Relaxed structures: amorphous SiO2/HfO2 with an oxide layer of 75% La and 25% Be

Each slab has the added oxide between SiO2 below and HfO2 above. Learned potentials melted, quenched and relaxed it. DFT then relaxed only its middle, for up to 12 steps.

A slab (Be2Hf24La6O107Si24), relaxed in r2SCAN:
163
Lattice="10.5 0 0 0 10.5 0 0 0 29" pbc="T T F"
O 5.556 5.339 5.27
O 2.915 6.08 5.297
O 3.831 10.454 5.31
O 4.749 7.971 5.391
O 6.627 9.704 5.414
O 1.243 9.675 5.545
O 7.293 3.114 5.822
Si 4.431 6.442 5.776
O 9.223 9.119 5.812
Si 5.069 9.499 5.849
O 1.045 4.351 5.931
O 0.517 7.113 5.929
Si 2.395 0.167 6.108
O 1.891 1.73 6.163
O 9.864 2.401 6.234
Si 1.555 5.878 6.187
Si 6.113 4.17 6.269
Si 0.204 8.68 6.321
Si 7.862 9.688 6.49
Si 0.844 2.901 6.667
O 4.822 3.277 6.741
Si 8.362 2.306 6.8
O 8.015 0.734 6.979
O 4.457 6.346 7.39
O 5.171 9.845 7.449
O 6.718 4.893 7.607
O 2.683 10.059 7.595
O 7.599 8.615 7.705
O 1.917 5.953 7.768
O 0.293 8.938 7.928
Si 4.509 2.993 8.321
O 8.348 3.036 8.271
O 0.941 3.118 8.281
Si 4.021 10.445 8.43
O 3.85 1.557 8.52
Si 3.371 5.82 8.453
Si 9.153 8.377 8.573
Si 7.117 3.914 8.851
O 3.652 4.265 8.87
O 9.228 6.802 9.013
O 5.882 2.957 9.201
O 9.665 1.474 9.688
Si 0.145 2.795 9.652
O 3.37 6.793 9.753
O 9.09 9.281 9.889
O 4.696 10.129 9.897
O 10.051 4.333 9.966
O 7.563 4.897 10.045
Si 9.027 5.613 10.144
Si 8.968 0.275 10.585
O 7.337 0.488 10.657
O 1.245 2.553 10.794
Si 5.794 0.075 11.079
Si 2.9 7.466 11.196
O 2.244 8.965 11.197
O 9.223 6.181 11.63
O 5.106 1.379 11.774
O 1.65 6.581 11.752
O 9.911 0.064 11.872
La 1.855 0.65 12.126
O 5.891 9.351 12.108
La 0.77 4.448 12.24
O 4.228 7.35 12.154
La 10.448 8.126 12.528
O 9.139 3.523 12.789
Si 5.275 8.183 13.096
Si 4.924 2.131 13.231
O 3.299 2.38 13.275
Be 9.601 2.228 13.472
O 0.654 2.152 13.58
O 5.936 3.367 13.559
O 6.574 7.285 13.6
La 7.84 5.05 13.687
O 1.198 9.46 13.95
O 2.038 4.671 14.14
O 8.517 9.029 14.132
O 8.607 1.303 14.21
O 10.354 6.052 14.287
O 5.229 1.062 14.422
O 4.572 8.786 14.402
Be 7.549 7.917 14.679
Hf 2.063 2.778 14.967
Si 8.738 10.393 14.958
Si 1.028 5.409 15.224
Si 1.212 9.909 15.507
O 2.087 0.807 15.571
La 6.626 2.337 15.751
O 8.253 3.948 15.804
O 10.137 10.298 15.857
O 3.653 3.26 16.045
O 0.608 3.978 16.026
O 7.889 7.18 15.969
O 1.999 6.386 16.05
La 4.183 10.209 16.097
O 7.662 0.058 16.205
O 2.027 8.973 16.538
Hf 9.28 3.767 17.487
Hf 3.147 6.988 17.52
O 5.101 1.848 17.619
O 10.158 5.679 17.645
O 4.601 8.511 17.634
O 10.233 1.869 17.669
O 4.846 5.561 17.653
Hf 8.614 7.021 17.757
Hf 8.83 0.328 17.92
Hf 3.842 3.674 17.935
O 9.562 8.87 17.956
O 7.78 2.252 18.14
O 7.79 5.079 18.371
O 2.484 5.174 18.398
O 7.111 10.36 18.917
O 2.536 2.675 18.965
O 1.872 7.463 18.99
O 7.08 7.468 18.98
O 1.771 10.489 19.047
Hf 6.059 5.63 19.245
Hf 0.914 1.749 19.323
Hf 6.109 1.671 19.282
Hf 0.772 5.581 19.333
Hf 5.65 8.894 19.3
Hf 0.601 8.96 19.315
O 5.218 3.672 19.619
O 10.275 3.749 19.616
O 4.775 0.185 19.839
O 9.817 0.228 19.805
O 9.951 7.115 19.845
O 4.693 7.128 19.865
O 0.69 1.919 21.438
O 5.94 1.919 21.436
O 0.691 5.419 21.44
O 5.941 5.421 21.438
O 0.694 8.914 21.443
O 5.942 8.917 21.439
O 3.413 1.927 21.632
O 8.663 1.918 21.63
O 3.412 5.43 21.634
O 8.664 5.422 21.634
O 3.413 8.925 21.633
O 8.665 8.919 21.633
Hf 4.528 0.175 21.919
Hf 9.779 0.17 21.921
Hf 4.528 3.678 21.92
Hf 9.778 3.67 21.921
Hf 4.531 7.176 21.922
Hf 9.782 7.171 21.925
Hf 1.943 1.925 23.022
Hf 7.191 1.918 23.02
Hf 1.943 5.426 23.026
Hf 7.193 5.42 23.023
Hf 1.946 8.923 23.027
Hf 7.194 8.919 23.023
O 0.647 0.175 23.395
O 3.089 0.177 23.444
O 5.896 0.173 23.394
O 8.338 0.169 23.445
O 0.647 3.676 23.396
O 3.089 3.677 23.446
O 5.897 3.674 23.394
O 8.338 3.668 23.444
O 0.652 7.17 23.401
O 5.901 7.171 23.396
O 3.095 7.178 23.453
O 8.343 7.171 23.451

A slab (Be2Hf24La6O107Si24), relaxed in r2SCAN:
163
Lattice="10.5 0 0 0 10.5 0 0 0 29" pbc="T T F"
O 7.792 6.409 5.275
O 9.318 0.576 5.389
O 6.5 4.325 5.428
O 5.131 6.697 5.383
O 0.735 9.336 5.413
O 4.4 3.028 5.465
O 9.634 3.344 5.559
O 7.236 1.981 5.714
O 1.735 3.892 5.65
O 2.828 7.731 5.672
Si 6.416 5.857 5.85
O 10.344 5.91 5.766
Si 8.843 1.992 6.049
Si 5.953 2.95 6.03
O 9.013 8.357 6.029
Si 9.833 9.723 6.125
Si 0.259 4.372 6.17
Si 9.035 6.769 6.231
Si 2.049 9.017 6.27
Si 3.193 3.701 6.378
O 2.794 10.474 6.378
Si 3.943 6.858 6.486
O 3.531 5.275 6.859
O 3.059 2.506 7.501
O 6.294 5.914 7.479
O 9.304 1.963 7.618
O 5.747 2.725 7.619
Si 2.815 0.906 7.73
O 4.352 7.884 7.722
O 9.842 10.011 7.725
O 0.318 4.396 7.797
O 8.743 6.346 7.803
O 1.593 8.544 7.753
O 1.346 0.961 8.421
Si 10.226 0.905 8.452
O 3.918 0.04 8.616
Si 7.461 5.685 8.581
O 7.516 4.09 8.898
Si 4.119 8.928 8.946
Si 6.293 2.979 9.125
O 2.687 4.521 9.191
Si 1.101 4.87 9.156
O 1.037 6.468 9.19
Si 1.399 8.01 9.25
O 6.781 1.598 9.84
O 7.209 6.752 9.813
O 2.875 8.382 9.884
O 5.392 8.742 9.862
O 9.862 1.06 9.979
O 5.06 3.579 9.98
O 0.222 8.692 10.102
O 7.692 9.544 10.37
Si 3.664 4.267 10.456
Si 6.765 8.16 10.522
O 0.522 4.277 10.561
Si 7.19 0.498 10.979
O 2.791 3.191 11.406
O 3.955 5.499 11.426
Si 9.943 1.093 11.571
Si 0.113 8.576 11.723
O 8.36 1.223 11.924
Si 1.238 3.609 11.896
O 6.135 0.111 12.148
O 6.34 7.931 12.06
O 0.374 2.249 12.157
O 0.011 10.194 12.184
O 9.281 7.83 12.279
O 1.434 7.997 12.361
La 3.746 7.727 12.559
Be 6.469 9.153 13.009
O 1.457 4.474 13.227
O 6.206 2.637 13.34
O 8.003 4.616 13.462
La 4.201 3.992 13.575
Be 7.615 3.206 13.669
O 7.967 9.512 13.729
Si 8.807 8.114 13.85
Hf 6.819 0.873 14.086
O 4.192 6.322 14.245
O 5.531 9.4 14.26
O 2.962 9.028 14.441
O 7.733 7.041 14.465
O 3.112 1.5 14.625
La 0.963 10.089 14.6
O 8.296 2.119 14.65
O 10.14 8.086 14.75
Si 8.008 5.436 14.835
O 0.524 1.913 15.156
La 1.062 5.688 15.293
Hf 4.102 10.419 15.422
O 9.413 5.265 15.598
O 5.775 1.178 15.698
O 3.533 3.92 15.678
O 6.664 5.088 15.727
La 5.419 7.276 15.958
Hf 2.202 2.416 16.259
Hf 9.458 1.768 16.368
O 9.417 10.312 16.364
O 2.224 10.478 16.606
La 5.719 3.323 17.01
O 1.316 4.215 17.021
O 4.54 9.27 17.005
O 7.862 2.438 17.549
O 3.784 2.068 17.55
O 3.531 7.03 17.601
O 7.627 7.703 17.631
O 0.411 2.043 17.76
O 0.623 8.205 17.87
Hf 9.163 8.971 17.884
Hf 2.748 9.013 17.95
O 5.737 5.432 18.766
Hf 0.665 3.672 18.934
O 9.965 5.307 18.927
O 8.449 10.413 18.974
Hf 7.237 6.728 19.349
O 3.194 10.296 19.315
Hf 7.829 1.691 19.411
O 2.115 5.322 19.432
Hf 3.882 6.307 19.407
Hf 0.59 6.813 19.441
Hf 3.831 1.569 19.46
O 5.819 2.295 19.631
O 9.227 7.822 19.79
O 2.444 7.854 19.843
O 2.298 2.735 19.902
O 9.353 2.822 19.918
O 5.732 7.785 19.889
O 0.557 1.448 21.54
O 4.054 1.449 21.54
O 7.555 1.45 21.542
O 0.557 6.7 21.532
O 4.058 6.701 21.532
O 7.559 6.701 21.534
O 0.557 3.975 21.73
O 4.054 3.975 21.727
O 7.556 3.977 21.73
O 0.557 9.227 21.73
O 4.062 9.228 21.729
O 7.56 9.23 21.726
Hf 2.305 2.858 22.022
Hf 5.804 2.861 22.02
Hf 9.305 2.86 22.021
Hf 2.309 8.112 22.013
Hf 5.81 8.112 22.013
Hf 9.307 8.112 22.016
Hf 0.557 0.195 23.124
Hf 4.059 0.196 23.123
Hf 7.559 0.196 23.123
Hf 0.558 5.448 23.117
Hf 4.056 5.448 23.116
Hf 7.557 5.449 23.117
O 2.305 1.489 23.498
O 5.802 1.493 23.496
O 9.309 1.491 23.496
O 2.307 4.299 23.547
O 5.805 4.303 23.542
O 9.306 4.301 23.545
O 2.306 6.741 23.485
O 5.807 6.744 23.487
O 9.31 6.742 23.489
O 2.31 9.546 23.543
O 5.812 9.549 23.545
O 9.305 9.547 23.548

A slab (Be2Hf24La6O107Si24), relaxed in r2SCAN:
163
Lattice="10.5 0 0 0 10.5 0 0 0 29" pbc="T T F"
O 3.676 7.601 5.182
O 3.082 10.198 5.316
O 5.307 5.463 5.398
O 2.122 2.226 5.479
O 2.661 4.949 5.473
O 0.123 4.007 5.674
O 5.762 9.239 5.689
Si 3.829 6.07 5.779
O 0.396 0.261 5.907
O 7.866 4.524 5.931
O 7.292 7.121 5.923
Si 4.127 9.036 5.861
O 8.884 2.026 6.032
Si 1.704 3.715 6.036
O 8.358 9.813 5.986
Si 1.979 0.696 6.055
Si 6.698 5.622 6.278
Si 9.169 3.607 6.356
Si 7.172 8.71 6.355
Si 9.377 0.523 6.484
O 3.804 6.419 7.362
O 4.008 9.13 7.478
O 2.336 0.606 7.65
O 1.901 3.538 7.638
O 6.119 5.39 7.83
O 9.402 3.874 7.941
O 7.287 8.563 7.989
O 9.405 0.626 8.111
O 8.967 6.445 8.225
Si 3.455 10.267 8.473
Si 4.685 5.792 8.553
Si 9.754 5.168 8.846
O 0.86 5.498 8.899
Si 8.414 7.812 8.9
O 4.608 0.813 8.996
Si 2.037 4.364 9.027
O 9.713 8.745 9.119
O 3.628 4.693 9.204
Si 9.612 10.325 9.479
O 4.824 6.976 9.619
O 3.217 9.294 9.778
O 0.422 0.272 10.294
Si 5.135 1.638 10.28
O 5.986 2.937 10.295
O 7.717 7.457 10.313
O 8.283 0.022 10.43
O 1.498 3.605 10.375
O 9.487 4.702 10.392
Si 4.067 8.111 10.568
Si 0.092 3.79 11.209
O 5.453 8.736 11.244
O 9.972 2.339 11.498
O 4.648 1.005 11.602
O 3.139 7.398 11.644
Si 6.785 7.843 11.594
Si 0.323 0.952 11.794
Si 8.245 10.37 12.049
O 1.673 1.192 12.517
O 6.372 6.6 12.49
O 7.725 8.887 12.513
La 6.461 4.195 12.595
O 0.342 4.558 12.632
O 9.778 10.449 12.607
O 7.378 1.027 12.733
O 4.184 4.008 13.235
La 1.538 6.93 13.253
La 3.631 1.599 13.544
O 8.393 4.396 13.748
Si 9.944 4.238 14.044
O 2.633 8.866 14.035
Si 6.664 0.949 14.239
O 5.518 10.321 14.189
O 10.25 2.666 14.389
La 4.797 8.052 14.387
O 6.076 2.436 14.485
O 3.103 6.004 14.613
Si 4.095 4.724 14.701
O 5.567 5.394 14.998
O 0.356 7.932 15.046
O 0.067 5.295 15.083
O 7.758 0.704 15.393
La 8.912 9.153 15.409
O 0.216 0.269 15.579
O 3.067 0.697 15.572
Si 10.492 1.853 15.762
O 3.767 3.542 15.782
Hf 1.903 9.431 15.813
Be 6.141 6.03 16.295
O 6.38 7.587 16.252
O 3.578 8.425 16.43
O 1.299 2.539 16.479
Hf 0.101 6.538 16.767
O 9.436 2.292 16.926
La 7.087 2.855 16.879
Hf 3.288 2.042 17.013
O 8.806 7.293 16.969
O 0.93 8.361 17.363
O 6.24 5.075 17.53
O 1.542 5.157 17.705
O 9.431 4.769 17.818
O 8.595 9.73 17.759
O 2.494 10.489 17.859
O 5.083 1.935 18.004
Hf 7.148 8.256 18.048
O 5.698 9.799 18.003
Hf 0.395 3.359 18.165
Hf 3.88 8.804 18.319
O 2.372 2.528 18.818
O 5.208 7.381 18.79
O 7.543 1.632 19.006
Be 0.9 8.291 18.954
O 0.042 1.67 19.327
O 0.113 6.933 19.251
O 2.481 7.708 19.295
Hf 9.007 0.302 19.364
Hf 5.811 0.651 19.445
Hf 5.782 5.585 19.441
Hf 2.068 5.78 19.526
O 7.542 6.943 19.494
Hf 1.889 0.731 19.589
Hf 9.065 5.68 19.566
O 3.893 4.89 19.907
O 0.445 9.651 19.871
O 0.413 4.448 20.031
O 7.396 4.448 20.048
O 7.328 9.734 20.036
O 3.879 10.19 19.986
O 2.126 0.483 21.657
O 5.626 0.486 21.652
O 9.117 0.485 21.654
O 2.128 5.735 21.662
O 5.63 5.737 21.663
O 9.119 5.736 21.665
O 2.131 3.206 21.85
O 5.627 3.209 21.856
O 9.126 3.209 21.853
O 2.129 8.456 21.853
O 5.632 8.455 21.856
O 9.128 8.455 21.853
Hf 0.379 4.322 22.142
Hf 3.879 4.322 22.144
Hf 7.377 4.326 22.147
Hf 0.378 9.57 22.139
Hf 3.881 9.57 22.137
Hf 7.379 9.572 22.137
Hf 2.128 1.733 23.24
Hf 5.627 1.731 23.24
Hf 9.125 1.735 23.239
Hf 2.13 6.985 23.245
Hf 5.631 6.984 23.25
Hf 9.128 6.986 23.249
O 0.371 0.438 23.61
O 3.88 0.436 23.61
O 7.373 0.438 23.611
O 0.38 5.688 23.617
O 3.879 5.688 23.619
O 7.376 5.689 23.627
O 0.379 2.879 23.663
O 3.876 2.878 23.669
O 7.377 2.88 23.669
O 0.379 8.131 23.668
O 3.879 8.13 23.667
O 7.381 8.133 23.672

A slab (Be2Hf24La6O107Si24), relaxed in r2SCAN:
163
Lattice="10.5 0 0 0 10.5 0 0 0 29" pbc="T T F"
O 2.317 4.683 5.121
O 4.77 3.497 5.314
O 10.159 4.002 5.284
O 4.715 6.122 5.392
O 7.372 3.883 5.673
Si 3.841 4.795 5.713
O 1.594 2.268 5.895
Si 1.159 3.825 5.91
O 6.919 7.622 5.925
O 6.469 1.469 6.147
Si 6.066 3.047 6.198
Si 8.874 3.632 6.235
O 2.811 0.039 6.267
O 8.157 9.908 6.268
Si 5.41 7.195 6.402
O 8.982 2.022 6.529
O 4.389 8.449 6.47
O 9.612 7.793 6.682
Si 7.846 0.887 6.824
Si 8.081 8.376 6.809
Si 2.26 1.358 7.044
Si 3.17 9.232 7.161
O 3.602 4.779 7.313
O 1.856 8.238 7.327
O 1.033 4.197 7.496
O 8.996 4.578 7.558
O 5.712 3.369 7.769
Si 0.318 7.854 7.803
O 3.384 2.216 7.856
O 5.585 6.609 7.917
O 1.217 0.791 8.146
Si 4.162 3.597 8.255
O 7.768 0.681 8.41
Si 10.361 4.846 8.41
O 7.567 8.204 8.369
O 3.718 9.927 8.537
O 0.245 6.421 8.576
O 10.392 9.069 8.779
Si 6.658 6.963 9.079
Si 0.613 10.425 9.355
O 7.202 5.473 9.535
O 8.158 2.873 9.648
Si 8.302 1.271 9.8
O 3.896 3.841 9.824
O 10.369 4.436 9.935
O 9.892 0.725 10.104
Si 3.537 10.359 10.105
O 4.195 1.314 10.391
Si 7.356 4.09 10.414
O 5.988 7.595 10.385
O 1.894 10.22 10.366
Si 4.51 2.811 10.96
O 6.043 3.329 10.978
O 7.629 0.576 11.062
O 4.234 9.348 11.137
Si 9.938 4.403 11.503
O 8.323 4.507 11.636
Si 5.207 8.155 11.688
O 10.445 2.886 11.8
O 10.072 8.676 11.908
Hf 9.079 10.229 12.196
O 3.902 2.868 12.438
O 4.167 7.128 12.357
O 0.091 5.454 12.505
La 1.504 7.298 12.472
O 6.376 8.627 12.72
Be 4.335 5.813 13.185
Si 0.158 2.443 13.321
O 2.901 5.127 13.318
O 10.31 0.831 13.368
Si 3.062 3.561 13.653
O 5.539 5.134 13.715
O 1.675 2.705 13.762
O 7.876 10.365 13.861
Si 6.63 9.313 14.193
O 9.53 3.084 14.274
O 1.109 7.457 14.53
O 5.267 10.086 14.564
O 3.609 3.334 15.196
Hf 9.074 1.172 15.267
La 10.184 5.478 15.302
O 2.997 0.511 15.41
O 7.094 8.361 15.393
La 6.075 4.227 15.561
Si 4.283 10.133 15.87
Be 2.933 4.575 16.13
O 9.363 9.912 16.119
O 0.267 1.627 16.168
O 7.592 1.994 16.207
O 1.427 4.294 16.197
O 7.93 5.347 16.349
O 3.7 8.648 16.256
La 1.059 9.055 16.272
Hf 2.143 2.029 16.48
O 3.994 5.605 16.473
O 9.815 7.369 16.616
Hf 8.273 8.45 17.034
O 5.101 0.244 17.12
Hf 3.669 7.154 17.659
O 1.978 0.359 17.819
O 1.757 7.327 17.978
O 2.826 3.092 18.055
O 9.089 3.626 18.104
O 7.597 10.278 18.109
Hf 7.837 2.115 18.216
O 6.455 3.665 18.205
O 7.019 7.206 18.215
Hf 7.927 5.273 18.382
O 4.565 8.629 18.981
O 9.656 8.697 19.035
Hf 5.674 10.347 19.004
O 9.529 1.36 19.216
O 9.665 5.871 19.184
O 4.402 6.02 19.179
La 0.517 3.614 19.348
O 4.285 1.075 19.629
La 4.452 3.595 19.623
Hf 2.484 0.199 19.693
Hf 0.599 7.18 19.653
Hf 5.87 7.177 19.89
Hf 8.727 10.23 19.858
O 6.932 1.387 19.962
O 6.844 5.454 20.237
O 1.661 1.828 20.328
O 1.582 5.489 20.257
O 1.643 8.915 20.278
O 6.865 9.012 20.294
O 3.154 0.116 21.9
O 8.406 0.109 21.908
O 3.152 3.617 21.904
O 8.403 3.614 21.908
O 3.148 7.125 21.902
O 8.4 7.113 21.907
O 0.629 0.116 22.095
O 5.88 0.115 22.101
O 0.627 3.617 22.096
O 5.88 3.616 22.102
O 0.624 7.118 22.096
O 5.875 7.116 22.099
Hf 1.745 1.867 22.386
Hf 6.995 1.865 22.394
Hf 1.741 5.369 22.387
Hf 6.992 5.367 22.392
Hf 1.744 8.867 22.384
Hf 6.993 8.865 22.392
Hf 4.407 0.114 23.486
Hf 9.662 0.113 23.488
Hf 4.408 3.615 23.489
Hf 9.659 3.614 23.489
Hf 4.404 7.117 23.487
Hf 9.657 7.115 23.488
O 0.308 1.864 23.909
O 3.116 1.868 23.857
O 5.556 1.865 23.914
O 8.368 1.867 23.863
O 0.306 5.366 23.911
O 3.112 5.371 23.858
O 5.553 5.366 23.915
O 8.366 5.367 23.862
O 0.308 8.866 23.911
O 3.115 8.872 23.858
O 5.555 8.863 23.914
O 8.366 8.864 23.865

A slab (Be2Hf24La6O107Si24), relaxed in r2SCAN:
163
Lattice="10.5 0 0 0 10.5 0 0 0 29" pbc="T T F"
O 1.498 8.148 5.125
O 9.318 9.075 5.226
O 4.139 8.991 5.254
O 3.448 6.298 5.545
O 6.758 9.815 5.494
Si 2.994 7.885 5.728
Si 0.307 8.926 5.916
O 0.81 10.486 6.019
Si 5.265 9.789 6.18
Si 8.231 9.89 6.153
O 5.073 0.924 6.355
O 8.931 0.849 6.544
O 4.364 3.748 6.585
O 0.397 2.699 6.797
Si 3.603 5.219 6.805
Si 0.012 1.104 6.907
Si 4.455 2.186 7.192
O 2.082 4.79 7.236
O 2.825 8.132 7.335
O 10.45 8.149 7.334
O 2.952 1.601 7.39
O 5.263 8.869 7.558
O 8.076 9.159 7.586
Si 1.056 3.74 7.905
O 4.382 6.175 7.913
O 8.307 6.559 8.005
Si 4.171 7.804 8.194
Si 9.045 8.014 8.164
O 0.596 0.721 8.405
O 5.297 2.321 8.591
Si 2.056 1.378 8.723
O 6.665 4.502 8.706
O 10.365 4.466 8.712
O 1.787 2.931 9.122
Si 7.58 5.75 9.229
Si 6.125 3.251 9.598
O 3.896 8.171 9.747
O 9.27 8.271 9.723
O 2.925 0.708 9.873
O 6.66 6.826 10.05
Si 9.96 4.263 10.273
O 8.609 5.164 10.348
O 7.171 2.282 10.361
O 5.16 3.97 10.675
O 8.84 0.188 10.752
O 9.659 2.742 10.767
O 0.671 4.848 11.126
Si 9.019 9.114 11.063
Si 8.463 1.722 11.21
Si 3.889 8.553 11.325
Si 3.137 0.829 11.481
Si 6.617 7.298 11.601
O 4.228 10.114 11.709
O 7.633 8.582 11.805
Si 4.329 3.758 12.028
O 3.1 4.807 12.046
O 5.114 7.743 11.994
O 2.467 8.242 12.036
O 10.281 8.709 11.97
O 3.837 2.199 12.07
O 1.754 0.631 12.216
Si 1.536 5.006 12.483
O 7.011 6.101 12.581
O 8.185 1.62 12.789
Si 1.024 8.1 12.801
O 0.942 6.467 13.021
O 5.364 4.033 13.284
O 1.14 3.931 13.597
Si 6.756 4.92 13.659
O 8.138 4.137 13.83
La 1.368 1.524 14.216
Be 8.351 2.559 14.153
O 0.898 8.826 14.243
La 6.563 0.017 14.253
O 3.167 5.89 14.681
O 9.789 2.417 14.976
O 6.226 5.552 15.049
O 5.64 8.54 15.025
O 7.206 2.002 15.125
O 3.097 0.145 15.22
La 10.257 5.056 15.23
O 3.491 2.715 15.517
La 3.209 8.028 15.593
O 8.237 9.519 15.645
Hf 4.262 4.71 15.657
O 8.713 6.936 15.772
Hf 10.123 8.451 15.942
O 0.894 6.959 16.093
Si 3.711 1.239 16.244
Hf 6.681 7.345 16.199
O 0.433 0.217 16.337
O 5.282 0.889 16.422
O 4.78 6.632 16.76
Hf 9.903 2.052 16.973
Hf 6.666 2.268 17.084
O 0.617 3.702 17.062
Be 7.848 9.918 17.099
O 5.601 3.914 17.169
O 8.426 3.491 17.44
O 8.223 0.851 17.547
O 3.255 4.836 17.569
O 2.923 1.213 17.714
O 6.987 8.794 17.764
O 2.898 8.951 17.865
O 10.355 8.754 17.994
O 6.866 6.157 18.12
Hf 1.295 10.353 18.152
Hf 1.509 4.901 18.524
O 10.236 5.933 18.458
Hf 4.993 5.349 18.552
Hf 8.47 5.146 18.743
O 0.13 1.338 18.763
O 6.201 1.812 19.01
O 1.83 6.805 19.507
O 4.944 7.054 19.622
Hf 10.43 7.653 19.714
Hf 6.835 8.161 19.671
Hf 3.335 8.266 19.67
La 4.061 1.963 19.796
O 8.504 6.982 19.895
La 8.336 1.464 19.974
O 1.705 3.864 20.065
O 4.917 4.103 20.069
O 1.472 9.36 20.074
O 4.999 9.488 20.134
O 8.336 9.531 20.146
O 8.489 3.916 20.176
O 3.266 0.462 21.762
O 6.786 0.464 21.767
O 10.281 0.469 21.767
O 3.283 5.714 21.765
O 6.764 5.717 21.767
O 10.283 5.718 21.762
O 3.275 3.185 21.948
O 6.771 3.191 21.954
O 10.277 3.195 21.965
O 3.279 8.437 21.956
O 6.783 8.441 21.964
O 10.281 8.441 21.954
Hf 1.529 4.308 22.245
Hf 5.021 4.311 22.25
Hf 8.524 4.306 22.247
Hf 1.53 9.559 22.247
Hf 5.029 9.552 22.246
Hf 8.533 9.56 22.253
Hf 3.273 1.721 23.343
Hf 6.774 1.724 23.345
Hf 3.278 6.971 23.349
Hf 10.281 6.975 23.345
Hf 10.277 1.722 23.351
Hf 6.777 6.97 23.351
O 1.525 0.43 23.723
O 5.024 0.43 23.709
O 8.531 0.432 23.724
O 1.531 5.681 23.717
O 5.024 5.679 23.727
O 8.526 5.681 23.713
O 1.531 2.873 23.774
O 5.021 2.871 23.774
O 8.519 2.872 23.773
O 1.528 8.123 23.775
O 5.028 8.121 23.776
O 8.533 8.121 23.776

A slab (Be2Hf24La6O107Si24), relaxed in r2SCAN:
163
Lattice="10.5 0 0 0 10.5 0 0 0 29" pbc="T T F"
O 9.98 6.447 5.146
O 8.835 9.25 5.167
O 1.002 4.284 5.492
O 8.344 1.584 5.573
Si 9.176 7.733 5.784
O 4.013 0.08 5.947
O 3.7 4.014 5.909
O 8.813 4.104 5.887
O 5.351 8.254 5.94
O 2.123 1.965 6.013
Si 10.143 5.045 5.986
O 7.734 7.048 5.976
Si 8.335 0.041 6.095
O 6.27 3.27 6.158
Si 2.203 3.553 6.318
Si 7.845 2.907 6.409
O 1.362 9.98 6.371
O 6.756 10.362 6.435
O 5.545 5.747 6.528
Si 2.582 0.539 6.6
Si 5.262 9.753 6.564
Si 5.084 4.227 6.726
Si 6.294 7.138 6.657
O 10.095 8.07 7.081
O 9.394 0.018 7.351
Si 0.196 9.522 7.436
O 10.331 5.324 7.589
O 1.98 3.914 7.906
O 7.871 2.614 8.024
O 2.798 0.661 8.199
O 6.611 7.559 8.205
O 4.989 9.603 8.151
O 4.756 4.007 8.295
Si 0.583 4.335 8.635
O 10.26 2.956 8.808
O 0.914 9.46 8.885
Si 6 8.784 9.114
Si 8.823 2.444 9.3
Si 2.095 10.464 9.488
O 6.932 9.995 9.576
Si 4.325 4.187 9.838
O 8.97 1.001 9.948
O 0.66 5.065 10.103
O 4.141 5.775 10.132
O 2.953 3.409 10.185
O 1.448 1.192 10.299
O 9.076 8.813 10.293
O 8.26 3.448 10.449
O 5.434 8.078 10.433
O 3.13 9.763 10.522
Si 8.257 10.143 10.472
O 5.426 3.575 10.86
Si 2.276 2.284 11.142
Si 4.635 6.914 11.189
La 10.468 7.571 11.434
Si 0.706 4.611 11.714
O 1.081 3.076 11.942
O 3.315 7.609 11.879
Si 8.488 3.653 12.021
O 7.874 10.389 12.041
Si 2.833 9.198 12.068
O 3.337 1.718 12.154
O 9.632 4.773 12.224
O 1.243 9.178 12.197
Si 5.704 3.347 12.434
O 5.402 6.293 12.439
O 1.545 5.666 12.516
O 6.235 1.833 12.743
O 7.115 4.22 12.719
O 8.845 2.272 12.787
Si 7.669 1.123 13.046
O 4.476 3.675 13.441
O 9.319 7.508 13.367
O 3.552 9.682 13.441
Be 3.499 2.397 13.502
La 3.428 6.007 14.015
La 7.351 6.501 13.994
O 7.934 0.722 14.564
O 2.716 1.885 14.687
O 1.095 9.909 14.91
O 7.142 8.669 15.146
Hf 2.944 0.031 15.209
O 5.286 6.65 15.322
La 10.359 7.891 15.38
Be 7.936 9.942 15.399
La 10.467 1.33 15.498
O 1.825 6.6 15.505
O 8.627 5.991 15.867
O 4.517 9.877 16.406
O 9.137 10.024 16.391
Hf 5.713 8.223 16.456
O 1.771 0.717 16.944
O 10.32 4.404 17.642
O 9.925 1.804 17.695
La 1.764 5.7 17.697
O 3.919 1.858 17.838
O 6.945 4.393 17.824
O 3.721 4.501 17.778
Hf 8.692 5.577 17.825
O 6.815 7 17.823
O 10.207 7.157 17.762
O 4.088 7.275 17.776
O 6.82 9.544 17.799
O 6.941 1.533 18.023
Hf 8.608 0.322 18.252
Hf 5.168 0.414 18.309
Hf 5.328 5.502 18.301
Si 1.709 0.309 18.493
O 0.39 9.875 18.723
O 3.031 9.909 18.802
Hf 3.532 3.04 19.345
Hf 10.391 3.05 19.282
Hf 7.026 2.998 19.459
O 1.706 4.003 19.468
Hf 10.305 8.116 19.503
Hf 3.64 8.156 19.524
Hf 6.968 8.209 19.493
O 8.722 4.134 19.587
O 1.673 1.473 19.666
O 8.628 9.348 19.653
O 5.279 9.354 19.737
O 5.277 4.118 19.776
O 8.656 6.813 19.842
O 1.74 7.234 19.761
O 8.723 1.584 19.943
O 5.225 1.578 19.994
O 5.268 6.782 19.973
O 3.466 2.723 21.577
O 6.97 2.728 21.579
O 10.467 2.724 21.574
O 3.481 7.977 21.585
O 6.976 7.979 21.59
O 10.472 7.974 21.586
O 3.472 0.201 21.775
O 6.972 0.204 21.781
O 10.472 0.2 21.768
O 3.472 5.454 21.772
O 6.972 5.454 21.779
O 10.472 5.453 21.773
Hf 1.721 1.318 22.059
Hf 5.221 1.319 22.066
Hf 8.723 1.319 22.062
Hf 1.723 6.569 22.067
Hf 5.223 6.571 22.071
Hf 8.723 6.573 22.072
Hf 3.468 3.983 23.159
Hf 6.97 3.984 23.163
Hf 10.47 3.983 23.157
Hf 3.473 9.235 23.166
Hf 6.974 9.236 23.171
Hf 10.474 9.237 23.164
O 1.719 2.694 23.527
O 5.219 2.693 23.533
O 8.721 2.695 23.531
O 1.726 7.945 23.536
O 5.224 7.947 23.541
O 8.724 7.946 23.544
O 1.721 5.133 23.588
O 5.218 5.133 23.594
O 8.723 5.134 23.592
O 1.72 10.387 23.59
O 5.22 10.386 23.595
O 8.727 10.388 23.592
